Relaxed point defects in Hf3CoSi3 (C2/m)

Each is one defect in a periodic cell, named by the atoms that it adds and removes. Nearby atoms may have rearranged, and its site needn't be the most stable one. Unless it was free, the lattice is the bulk crystal's, which may come from another functional.

Cu in place of one Hf atom (Co12CuHf35Si36, net moment 0.4 μB), relaxed in r2SCAN:
84
Lattice="9.7696 0 -0.0121 0 -11.4635 0 9.314 28.6588 -11.9051" pbc="T T T"
Si 10.086 15.292 -10.988
Si 14.999 17.197 -11.022
Hf 17.688 17.197 -10.954
Si 10.086 19.101 -10.988
Si 14.997 21.01 -11.015
Si 10.115 22.929 -11.01
Si 14.997 24.847 -11.015
Hf 12.805 15.29 -10.944
Hf 12.805 19.104 -10.944
Hf 17.699 20.999 -10.936
Hf 12.814 22.929 -10.95
Hf 17.7 24.858 -10.936
Hf 15.613 11.465 -9.224
Hf 10.722 13.386 -9.216
Hf 15.606 15.305 -9.213
Hf 10.714 17.197 -9.183
Hf 15.606 19.089 -9.213
Hf 10.722 21.008 -9.216
Si 8.657 11.465 -9.084
Si 13.537 13.38 -9.077
Si 13.527 17.197 -9.08
Si 13.537 21.014 -9.077
Si 8.617 15.361 -8.997
Si 8.617 19.033 -8.998
Hf 12.733 7.64 -7.402
Hf 7.87 9.58 -7.4
Hf 12.738 11.465 -7.403
Hf 7.87 13.35 -7.4
Hf 12.733 15.29 -7.402
Cu 7.711 17.199 -7.413
Co 14.767 5.733 -7.038
Co 9.829 7.634 -7.027
Co 14.726 9.553 -7.033
Co 9.855 11.465 -7.016
Co 14.726 13.377 -7.033
Co 9.829 15.296 -7.027
Si 10.896 5.733 -6.489
Si 6.026 7.643 -6.531
Si 10.891 9.539 -6.534
Si 6.008 11.465 -6.525
Si 10.891 13.391 -6.534
Si 6.027 15.287 -6.532
Si 13.09 1.915 -5.394
Si 8.211 3.841 -5.409
Si 13.092 5.733 -5.402
Si 8.211 7.626 -5.409
Si 13.09 9.552 -5.394
Si 8.204 11.465 -5.38
Co 9.252 1.923 -4.904
Co 4.369 3.825 -4.905
Co 9.235 5.734 -4.869
Co 4.369 7.641 -4.905
Co 9.252 9.544 -4.904
Co 4.368 11.465 -4.889
Hf 11.24 0.002 -4.521
Hf 6.362 1.932 -4.53
Hf 11.245 3.822 -4.511
Hf 6.383 5.733 -4.543
Hf 11.245 7.645 -4.511
Hf 6.362 9.534 -4.531
Si 5.56 -3.831 -2.85
Si 5.557 0.002 -2.852
Si 5.56 3.835 -2.85
Si 10.442 -1.907 -2.846
Si 10.442 1.91 -2.847
Si 10.436 5.733 -2.845
Hf 8.365 -3.824 -2.705
Hf 3.479 -1.909 -2.699
Hf 8.361 0.002 -2.706
Hf 3.479 1.912 -2.699
Hf 8.365 3.827 -2.705
Hf 3.478 5.733 -2.698
Hf 1.393 -7.645 -0.962
Hf 6.282 -5.73 -0.965
Hf 1.393 -3.816 -0.962
Hf 6.281 -1.907 -0.974
Hf 1.388 0.002 -0.953
Hf 6.28 1.91 -0.974
Si 4.1 -7.644 -0.903
Si 8.982 -5.73 -0.897
Si 4.1 -3.817 -0.903
Si 8.982 -1.908 -0.902
Si 4.096 0.002 -0.907
Si 8.982 1.912 -0.902

Cu in place of one Co atom (Co11CuHf36Si36, net moment 1.1 μB), relaxed in r2SCAN:
84
Lattice="9.7696 0 -0.0121 0 -11.4635 0 9.314 28.6588 -11.9051" pbc="T T T"
Si 10.111 15.292 -11.008
Hf 12.813 15.287 -10.951
Si 14.991 17.197 -11.021
Hf 17.695 17.197 -10.955
Si 10.112 19.103 -11.008
Hf 12.813 19.107 -10.951
Si 14.996 21.015 -11.018
Hf 17.699 21.021 -10.951
Si 10.112 22.929 -11.004
Si 14.996 24.842 -11.018
Hf 17.699 24.837 -10.952
Hf 12.818 22.928 -10.947
Hf 15.619 11.465 -9.225
Hf 10.734 13.378 -9.215
Hf 15.619 15.292 -9.222
Hf 10.73 17.197 -9.211
Hf 15.619 19.102 -9.221
Hf 10.734 21.017 -9.215
Si 8.66 11.465 -9.069
Si 13.541 13.377 -9.078
Si 8.652 15.283 -9.08
Si 13.531 17.197 -9.084
Si 8.652 19.111 -9.079
Si 13.541 21.016 -9.078
Hf 12.729 7.642 -7.415
Hf 7.854 9.558 -7.405
Hf 12.741 11.465 -7.408
Hf 7.854 13.373 -7.404
Hf 12.729 15.288 -7.415
Hf 7.858 17.197 -7.41
Co 9.847 7.664 -7.055
Co 9.846 15.265 -7.056
Co 14.711 5.734 -7.039
Co 14.726 9.554 -7.03
Co 9.843 11.465 -7.017
Co 14.727 13.376 -7.03
Si 10.855 5.733 -6.522
Si 5.998 7.638 -6.527
Si 10.895 9.558 -6.529
Si 6.006 11.465 -6.526
Si 10.896 13.373 -6.529
Si 5.998 15.292 -6.528
Si 13.081 1.913 -5.397
Si 8.186 3.811 -5.414
Si 13.065 5.733 -5.405
Si 8.185 7.656 -5.414
Si 13.081 9.554 -5.397
Si 8.198 11.465 -5.387
Co 9.25 1.92 -4.896
Co 4.352 3.828 -4.893
Co 4.353 7.638 -4.893
Co 9.249 9.548 -4.896
Co 4.358 11.465 -4.894
Cu 9.195 5.734 -4.71
Hf 11.235 0.002 -4.518
Hf 6.34 1.913 -4.516
Hf 11.245 3.814 -4.513
Hf 6.34 5.733 -4.527
Hf 11.246 7.653 -4.513
Hf 6.34 9.553 -4.516
Si 5.552 -3.82 -2.843
Si 10.441 -1.907 -2.841
Si 5.549 0.002 -2.844
Si 10.442 1.911 -2.841
Si 5.553 3.823 -2.843
Si 10.512 5.733 -2.77
Hf 8.354 -3.8 -2.689
Hf 3.473 -1.91 -2.696
Hf 8.356 0.002 -2.7
Hf 3.472 1.914 -2.696
Hf 8.354 3.804 -2.69
Hf 3.49 5.733 -2.696
Hf 6.285 -5.731 -0.965
Hf 6.283 -1.908 -0.972
Hf 1.396 0.002 -0.964
Hf 6.283 1.911 -0.972
Hf 1.403 -7.649 -0.944
Si 4.103 -7.641 -0.901
Si 8.988 -5.73 -0.907
Hf 1.403 -3.81 -0.944
Si 4.103 -3.82 -0.901
Si 8.985 -1.907 -0.903
Si 4.097 0.002 -0.904
Si 8.985 1.91 -0.903

Cu in place of one Si atom (Co12CuHf36Si35), relaxed in r2SCAN:
84
Lattice="9.7696 0 -0.0121 0 -11.4635 0 9.314 28.6588 -11.9051" pbc="T T T"
Si 10.063 22.927 -11.058
Si 10.105 15.284 -11.009
Si 14.992 17.195 -11.016
Hf 17.698 17.195 -10.954
Si 10.105 19.106 -11.009
Si 14.993 21.022 -11.02
Hf 17.691 21.009 -10.957
Si 14.993 24.833 -11.02
Hf 17.691 24.845 -10.957
Hf 12.809 15.284 -10.947
Hf 12.809 19.107 -10.947
Hf 12.803 22.927 -10.945
Hf 15.61 11.464 -9.217
Hf 10.726 13.362 -9.22
Hf 15.613 15.285 -9.221
Hf 10.729 17.195 -9.216
Hf 15.613 19.106 -9.221
Hf 10.726 21.029 -9.22
Si 8.653 11.464 -9.084
Si 13.536 13.372 -9.078
Si 8.654 15.282 -9.071
Si 13.536 17.195 -9.076
Si 8.654 19.108 -9.071
Si 13.536 21.019 -9.078
Hf 12.736 7.646 -7.403
Hf 7.857 9.555 -7.4
Hf 12.735 11.464 -7.403
Hf 7.857 13.372 -7.4
Hf 12.736 15.281 -7.403
Hf 7.857 17.195 -7.398
Co 14.729 5.732 -7.035
Co 9.842 7.639 -7.019
Co 14.723 9.552 -7.024
Co 9.838 11.464 -7.02
Co 14.723 13.375 -7.024
Co 9.842 15.289 -7.019
Si 10.896 5.732 -6.533
Si 6.005 7.643 -6.523
Si 10.887 9.551 -6.53
Si 6.005 11.464 -6.523
Si 10.887 13.376 -6.53
Si 6.005 15.284 -6.523
Si 13.074 1.911 -5.391
Si 8.195 3.821 -5.383
Si 13.083 5.732 -5.397
Si 8.195 7.642 -5.383
Si 13.074 9.552 -5.391
Si 8.196 11.464 -5.384
Co 9.245 1.911 -4.898
Co 4.358 3.819 -4.89
Co 9.249 5.732 -4.912
Co 4.358 7.644 -4.89
Co 9.245 9.553 -4.898
Co 4.358 11.464 -4.886
Hf 11.225 0 -4.521
Hf 6.348 1.913 -4.515
Hf 11.222 3.84 -4.506
Hf 6.352 5.732 -4.507
Hf 11.222 7.624 -4.506
Hf 6.348 9.551 -4.515
Si 10.426 -1.913 -2.85
Si 10.426 1.913 -2.85
Si 5.55 -3.821 -2.84
Si 5.55 0 -2.84
Si 5.55 3.821 -2.84
Si 10.387 5.732 -2.794
Hf 8.347 -3.832 -2.695
Hf 3.472 -1.907 -2.695
Hf 8.356 0 -2.696
Hf 3.472 1.907 -2.695
Hf 8.347 3.832 -2.695
Hf 3.478 5.732 -2.699
Hf 1.407 -7.668 -0.969
Hf 6.279 -5.732 -0.986
Hf 1.407 -3.795 -0.969
Hf 6.274 -1.911 -0.971
Hf 1.391 0 -0.967
Hf 6.274 1.911 -0.971
Si 4.095 -7.641 -0.9
Cu 9.027 -5.732 -0.893
Si 4.095 -3.823 -0.9
Si 8.98 -1.919 -0.907
Si 4.095 0 -0.898
Si 8.98 1.919 -0.907
